Relaxed point defects in Rb2Pd3S4 (Fmmm)

Each is one defect in a periodic cell, named by the atoms that it adds and removes. Nearby atoms may have rearranged, and its site needn't be the most stable one. Unless it was free, the lattice is the bulk crystal's, which may come from another functional.

One S vacancy (Pd18Rb12S23, charge -1, atomic moments summing to 0.8 μB), loosely relaxed in r2SCAN:
53
Lattice="0 10.602 0 9.404 0 6.7705 9.404 0 -6.7705" pbc="T T T"
S 9.398 6.857 -5.222
Rb 9.41 0.01 -4.663
Rb 6.271 0.034 -2.154
Rb 12.539 0.027 -2.162
Rb 15.677 5.293 -2.152
Rb 3.145 5.296 -2.147
Rb 9.401 5.359 -2.093
S 3.198 1.717 -1.582
S 15.639 1.714 -1.567
S 9.418 1.842 -1.527
S 6.24 3.528 -1.501
S 12.577 3.522 -1.503
S 6.249 7.096 -1.509
S 12.571 7.096 -1.508
S 3.092 8.812 -1.483
S 9.412 8.831 -1.528
S 15.716 8.809 -1.486
Pd 1.469 2.677 -0.18
Pd 17.325 2.675 -0.173
Pd 3.066 0.015 0.024
Pd 9.406 0.033 0
Pd 15.744 0.006 0.029
Pd 4.63 2.667 0.015
Pd 7.828 2.666 0.028
Pd 11.001 2.665 0.027
Pd 14.184 2.657 0.012
Pd 6.247 5.315 0.032
Pd 12.571 5.311 0.03
Pd 1.548 7.87 0.041
Pd 17.267 7.87 0.03
Pd 4.681 7.967 0.041
Pd 7.833 7.968 0.016
Pd 10.988 7.965 0.016
Pd 14.135 7.965 0.039
S 15.841 1.85 1.521
S 2.97 1.851 1.519
S 9.411 8.847 1.536
S 9.418 1.8 1.554
S 6.221 3.518 1.56
S 12.599 3.514 1.557
S 6.273 7.103 1.567
S 12.55 7.099 1.564
S 3.088 8.828 1.58
S 15.729 8.813 1.575
Rb 6.218 0.032 2.142
Rb 3.103 5.275 2.131
Rb 15.709 5.274 2.139
Rb 12.59 0.025 2.151
Rb 9.401 5.323 2.155
Rb 9.416 10.57 4.613
S 9.366 3.508 5.075
S 9.418 7.111 5.214
Pd 9.395 5.172 6.634

One S vacancy (Pd36Rb24S47, charge +1, atomic moments summing to 0.7 μB), relaxed in r2SCAN:
107
Lattice="0 0 13.541 9.404 10.602 6.7705 -9.404 10.602 6.7705" pbc="T T T"
Rb -0.001 5.338 4.687
S 0.001 1.8 5.237
S -3.151 7.09 5.266
S 3.151 7.088 5.265
Pd -1.571 2.653 6.781
Pd 1.573 2.652 6.781
Pd -3.156 5.301 6.793
Pd 3.157 5.301 6.793
Pd -4.715 7.981 6.79
Pd -1.576 7.956 6.796
Pd 1.577 7.955 6.796
Pd 4.714 7.979 6.79
Pd -0.001 10.61 6.803
S 0.001 1.778 8.306
S -3.155 7.093 8.321
S 3.155 7.092 8.321
S 0 8.818 8.328
S -6.293 8.861 8.314
S 6.29 8.861 8.314
S -0.001 12.399 8.329
S -6.451 12.462 8.308
S 6.452 12.464 8.306
Rb 0.001 5.308 8.885
Rb -3.153 10.603 8.94
Rb 3.154 10.603 8.939
Rb -3.191 5.321 11.342
Rb 3.193 5.32 11.342
Rb -6.27 10.61 11.397
Rb 0.002 10.613 11.396
Rb 6.272 10.61 11.397
Rb -3.125 15.879 11.41
Rb 3.128 15.882 11.41
S 0.001 3.49 11.892
S 0.001 7.009 11.996
S -6.259 7.061 12.022
S -3.085 8.774 12.029
S 3.089 8.773 12.028
S -3.132 12.339 12.028
S 3.134 12.341 12.027
S -6.257 14.122 12.025
S -0.001 14.098 12.026
S 6.259 14.123 12.024
S 0 17.667 12.021
Pd -1.482 2.66 13.388
Pd 1.483 2.66 13.389
Pd 0.001 5.169 13.407
Pd -1.543 7.835 13.545
Pd 1.546 7.835 13.544
Pd -4.677 7.922 13.547
Pd 4.683 7.922 13.545
Pd -9.401 10.602 13.538
Pd -1.567 18.556 13.549
Pd 1.565 18.556 13.549
Pd -3.102 10.553 13.558
Pd 3.106 10.553 13.556
Pd -4.696 13.225 13.553
Pd -1.567 13.223 13.56
Pd 1.567 13.223 13.559
Pd 4.697 13.226 13.553
Pd 0.001 15.884 13.553
S 0.002 6.843 15.08
S -6.258 7.067 15.08
S 6.264 7.067 15.079
S -3.085 8.754 15.081
S 3.09 8.754 15.078
S -3.135 12.341 15.087
S 3.135 12.342 15.085
S -6.256 14.11 15.086
S 0 14.101 15.087
S 6.258 14.11 15.086
S 0 17.673 15.078
Rb -3.173 5.306 15.736
Rb 3.175 5.307 15.736
Rb 0.001 10.547 15.7
Rb -6.261 10.582 15.671
Rb 6.265 10.583 15.669
Rb -3.117 15.885 15.698
Rb 3.119 15.886 15.697
Rb 0.001 21.158 15.723
Rb -3.113 10.581 18.163
Rb 3.111 10.581 18.163
Rb 0.001 15.892 18.18
S -6.274 8.849 18.796
S 0 8.823 18.807
S 6.272 8.85 18.797
S -6.29 12.379 18.763
S -0.002 12.4 18.821
S 6.289 12.379 18.763
S -3.178 14.079 18.812
S 3.175 14.08 18.812
S -3.139 17.662 18.792
S 0.003 19.41 18.788
Pd -6.344 10.644 20.315
Pd 6.343 10.644 20.316
Pd -1.596 13.241 20.345
Pd 1.592 13.242 20.344
Pd -4.792 13.264 20.325
Pd 4.791 13.266 20.325
Pd -3.158 15.875 20.327
Pd 3.158 15.876 20.326
Pd -1.57 18.539 20.318
Pd 1.576 18.538 20.318
S 0.003 19.419 21.837
S -3.199 14.092 21.863
S 3.196 14.092 21.862
Rb 0.001 15.895 22.478
Rb 0 21.094 24.878

One S vacancy (Pd18Rb12S23, charge +1, atomic moments summing to 0.7 μB), loosely relaxed in HSE06:
53
Lattice="0 10.602 0 9.404 0 6.7705 9.404 0 -6.7705" pbc="T T T"
S 9.412 6.882 -5.262
Rb 9.407 10.505 -4.57
Rb 12.505 0.001 -2.161
Rb 3.195 5.339 -2.212
Rb 15.619 5.341 -2.21
Rb 6.309 10.6 -2.163
Rb 9.409 5.368 -2.075
S 3.089 1.784 -1.5
S 9.41 1.833 -1.485
S 15.722 1.781 -1.5
S 6.226 3.505 -1.476
S 12.59 3.512 -1.475
S 6.239 7.094 -1.486
S 12.573 7.1 -1.483
S 3.085 8.838 -1.484
S 9.406 8.824 -1.493
S 15.732 8.833 -1.481
Pd 1.482 2.668 -0.126
Pd 17.327 2.672 -0.127
Pd 3.066 0.021 0.014
Pd 9.406 0.02 0.008
Pd 15.759 0.019 0.014
Pd 4.635 2.649 0.014
Pd 7.813 2.656 0.027
Pd 11.004 2.661 0.028
Pd 14.178 2.652 0.015
Pd 6.231 5.304 0.023
Pd 12.586 5.31 0.026
Pd 1.545 7.888 0.003
Pd 17.272 7.882 0.005
Pd 4.671 7.981 0.018
Pd 7.823 7.963 0.014
Pd 10.986 7.959 0.017
Pd 14.147 7.974 0.021
S 2.97 1.849 1.511
S 9.41 1.803 1.523
S 15.841 1.848 1.51
S 6.21 3.51 1.528
S 12.606 3.516 1.529
S 6.243 7.103 1.52
S 12.569 7.108 1.524
S 3.069 8.825 1.52
S 9.403 8.829 1.512
S 15.748 8.824 1.521
Rb 6.239 0.01 2.139
Rb 12.573 0.018 2.141
Rb 9.406 5.315 2.114
Rb 3.171 5.333 2.199
Rb 15.648 5.333 2.197
Rb 9.405 10.525 4.532
S 9.406 3.502 5.131
S 9.408 6.998 5.264
Pd 9.411 5.182 6.658

One S vacancy (Pd18Rb12S23, charge -1, atomic moments summing to 0.8 μB), loosely relaxed in HSE06:
53
Lattice="0 10.602 0 9.404 0 6.7705 9.404 0 -6.7705" pbc="T T T"
S 9.39 6.881 -5.235
Rb 9.418 0.026 -4.68
Rb 6.247 0.045 -2.186
Rb 12.561 0.033 -2.194
Rb 15.72 5.275 -2.158
Rb 3.111 5.272 -2.149
Rb 9.403 5.368 -2.137
S 3.263 1.678 -1.586
S 15.63 1.697 -1.538
S 9.409 1.842 -1.495
S 6.257 3.534 -1.48
S 12.569 3.526 -1.485
S 6.25 7.099 -1.48
S 12.563 7.097 -1.482
S 3.102 8.797 -1.454
S 9.408 8.835 -1.506
S 15.711 8.811 -1.463
Pd 1.481 2.665 -0.201
Pd 17.304 2.682 -0.155
Pd 3.07 0.008 0.024
Pd 9.413 0.027 -0.002
Pd 15.746 0 0.043
Pd 14.165 2.646 0.009
Pd 4.65 2.655 0.009
Pd 7.825 2.674 0.028
Pd 10.997 2.672 0.027
Pd 6.253 5.314 0.032
Pd 12.571 5.308 0.026
Pd 17.27 7.879 0.027
Pd 4.684 7.964 0.045
Pd 7.833 7.973 0.015
Pd 10.981 7.97 0.013
Pd 14.135 7.96 0.039
Pd 1.556 7.87 0.056
S 3.007 1.837 1.5
S 9.409 1.797 1.52
S 15.805 1.844 1.512
S 6.237 3.522 1.538
S 12.59 3.52 1.534
S 6.277 7.105 1.542
S 12.541 7.098 1.536
S 9.408 8.853 1.511
S 3.107 8.817 1.565
S 15.721 8.802 1.558
Rb 3.077 5.257 2.128
Rb 15.735 5.263 2.137
Rb 6.192 0.044 2.171
Rb 12.613 0.035 2.186
Rb 9.397 5.317 2.213
Rb 9.426 10.595 4.619
S 9.306 3.531 5.086
S 9.432 7.14 5.233
Pd 9.371 5.184 6.636

One S vacancy (Pd18Rb12S23, charge +2), relaxed in HSE06:
53
Lattice="0 10.602 0 9.404 0 6.7705 9.404 0 -6.7705" pbc="T T T"
S 9.422 6.922 -5.271
Rb 9.409 10.445 -4.527
Rb 3.204 5.352 -2.227
Rb 15.615 5.355 -2.222
Rb 6.339 10.565 -2.159
Rb 12.474 10.569 -2.15
Rb 9.408 5.365 -2.046
S 3.042 1.825 -1.463
S 9.412 1.823 -1.49
S 15.771 1.813 -1.466
S 6.214 3.487 -1.48
S 12.6 3.503 -1.478
S 6.239 7.086 -1.492
S 12.573 7.1 -1.483
S 9.4 8.813 -1.488
S 15.729 8.844 -1.496
S 3.091 8.862 -1.509
Pd 1.501 2.643 -0.052
Pd 17.299 2.665 -0.06
Pd 3.036 0.03 -0.003
Pd 9.411 0.013 0.009
Pd 15.773 0.021 -0.001
Pd 4.615 2.678 0.017
Pd 7.818 2.659 0.013
Pd 11.003 2.662 0.015
Pd 14.197 2.678 0.01
Pd 6.227 5.293 0.011
Pd 12.583 5.307 0.02
Pd 1.554 7.896 -0.035
Pd 7.821 7.946 0.014
Pd 17.269 7.89 -0.02
Pd 4.661 7.972 -0.009
Pd 10.987 7.962 0.016
Pd 14.146 7.983 0.01
S 2.985 1.836 1.544
S 9.411 1.803 1.51
S 15.826 1.836 1.534
S 6.209 3.499 1.514
S 12.613 3.506 1.514
S 6.223 7.096 1.502
S 12.576 7.108 1.514
S 3.063 8.834 1.484
S 9.398 8.817 1.511
S 15.759 8.83 1.497
Rb 12.551 -0.001 2.118
Rb 9.403 5.296 2.094
Rb 6.262 10.59 2.119
Rb 3.214 5.378 2.221
Rb 15.607 5.372 2.22
Rb 9.402 10.543 4.494
S 9.411 3.493 5.193
S 9.405 6.966 5.27
Pd 9.433 5.224 6.689
